Relaxed structures from a DFT study of gaseous Sn(NEtMe)4; name: tetrakis(ethylmethylamido)tin

They can include metastable forms and fragments. An ion may have rearranged or come apart. Learned potentials proposed many of the starting structures.

The neutral form of Sn(NEtMe)4 (12 C, 32 H, 4 N and 1 Sn atoms, singlet), relaxed in ωB97X-D3(BJ):
49
pbc="F F F"
Sn 0.279 -0.204 0.041
C 0.967 2.831 -2.749
C -0.013 1.778 -2.229
N 0.639 0.561 -1.778
C 1.049 -0.341 -2.835
H 1.672 3.123 -1.954
H 1.556 2.45 -3.598
H 0.433 3.733 -3.09
H -0.752 1.542 -3.025
H -0.593 2.199 -1.392
H 1.442 -1.281 -2.414
H 0.21 -0.608 -3.51
H 1.853 0.087 -3.463
C -3.068 1.689 1.801
C -1.826 0.81 1.948
N -0.75 1.188 1.045
C -0.016 2.375 1.443
H -3.458 1.636 0.773
H -2.844 2.745 2.022
H -3.862 1.366 2.494
H -1.479 0.843 3.002
H -2.098 -0.24 1.75
H -0.658 3.275 1.43
H 0.819 2.563 0.749
H 0.417 2.289 2.461
C -2.7 -0.833 -1.185
C -1.777 -2.042 -1.121
N -0.77 -1.936 -0.072
C 0.01 -3.157 0.045
H -2.147 0.096 -1.398
H -3.239 -0.698 -0.236
H -3.443 -0.96 -1.988
H -2.384 -2.947 -0.923
H -1.31 -2.203 -2.117
H 0.793 -3.05 0.809
H 0.509 -3.45 -0.904
H -0.637 -4.001 0.346
C 1.032 -1.053 3.029
C 2.258 -1.182 2.136
N 2.091 -0.512 0.862
C 3.258 -0.594 0.01
H 1.199 -1.554 3.995
H 0.141 -1.517 2.572
H 0.802 0.005 3.226
H 2.504 -2.258 1.998
H 3.132 -0.742 2.657
H 3.515 -1.636 -0.278
H 4.144 -0.171 0.523
H 3.101 -0.011 -0.909

The cation of Sn(NEtMe)4 (12 C, 32 H, 4 N and 1 Sn atoms, charge +1, doublet), relaxed in ωB97X-D3(BJ):
49
pbc="F F F"
Sn 0.047 0.028 0.059
C 0.662 -0.301 -3.628
C 1.164 0.882 -2.786
N 0.188 1.227 -1.776
C -0.604 2.404 -1.997
H 0.417 -1.166 -2.994
H -0.234 -0.023 -4.203
H 1.449 -0.592 -4.338
H 1.373 1.755 -3.423
H 2.088 0.599 -2.256
H -1.329 2.54 -1.185
H 0.065 3.283 -2.059
H -1.119 2.326 -2.972
C -1.572 0.019 3.149
C -2.036 0.861 1.963
N -0.957 1.379 1.114
C -0.252 2.538 1.652
H -0.876 0.574 3.795
H -1.062 -0.899 2.804
H -2.426 -0.296 3.769
H -2.72 0.265 1.335
H -2.623 1.726 2.317
H -0.966 3.365 1.81
H 0.506 2.893 0.935
H 0.259 2.346 2.612
C -2.693 -0.4 -1.62
C -2.276 -1.658 -0.877
N -0.867 -1.647 -0.486
C -0.471 -2.862 0.224
H -2.099 -0.266 -2.536
H -2.589 0.5 -0.989
H -3.751 -0.46 -1.913
H -2.927 -1.804 0.008
H -2.437 -2.538 -1.526
H 0.574 -2.8 0.559
H -0.556 -3.734 -0.446
H -1.103 -3.056 1.111
C 2.481 -0.507 2.745
C 2.66 0.333 1.483
N 1.998 -0.207 0.293
C 2.68 -1.335 -0.331
H 3.031 -0.067 3.591
H 2.854 -1.533 2.605
H 1.418 -0.565 3.029
H 3.734 0.44 1.247
H 2.289 1.355 1.662
H 2.848 -2.18 0.361
H 3.666 -1.017 -0.712
H 2.099 -1.722 -1.182

The anion of Sn(NEtMe)4 (12 C, 32 H, 4 N and 1 Sn atoms, charge -1, doublet), relaxed in ωB97X-D3(BJ):
49
pbc="F F F"
Sn 0.781 -0.055 0.581
C -2.292 -2.958 -0.087
C -1.205 -2.378 0.83
N -1.098 -0.941 0.784
C -2.234 -0.261 1.351
H -2.126 -2.634 -1.126
H -2.287 -4.063 -0.059
H -3.298 -2.622 0.216
H -0.234 -2.811 0.541
H -1.408 -2.734 1.87
H -3.144 -0.325 0.714
H -2.521 -0.672 2.348
H -2.002 0.804 1.494
C 1.653 -2.17 -3.174
C 0.831 -1.955 -1.894
N 1.611 -1.54 -0.754
C 2.451 -2.573 -0.213
H 2.2 -1.252 -3.439
H 2.39 -2.98 -3.049
H 0.999 -2.443 -4.022
H 0.064 -1.185 -2.087
H 0.272 -2.9 -1.688
H 1.904 -3.524 0.006
H 2.898 -2.231 0.737
H 3.294 -2.851 -0.884
C -1.785 1.425 -1.927
C -0.7 2.07 -1.05
N 0.52 1.308 -0.955
C 1.358 1.366 -2.118
H -2.047 0.437 -1.518
H -1.434 1.284 -2.963
H -2.697 2.048 -1.962
H -0.483 3.093 -1.439
H -1.102 2.211 -0.033
H 2.266 0.766 -1.955
H 1.672 2.411 -2.348
H 0.883 0.972 -3.045
C 0.333 3.943 2.447
C 1.084 2.695 1.963
N 0.295 1.487 2.043
C 0.164 0.987 3.389
H -0.591 4.079 1.862
H 0.05 3.861 3.51
H 0.953 4.851 2.335
H 2.036 2.611 2.542
H 1.369 2.843 0.907
H 1.136 0.909 3.931
H -0.5 1.62 4.017
H -0.282 -0.022 3.374
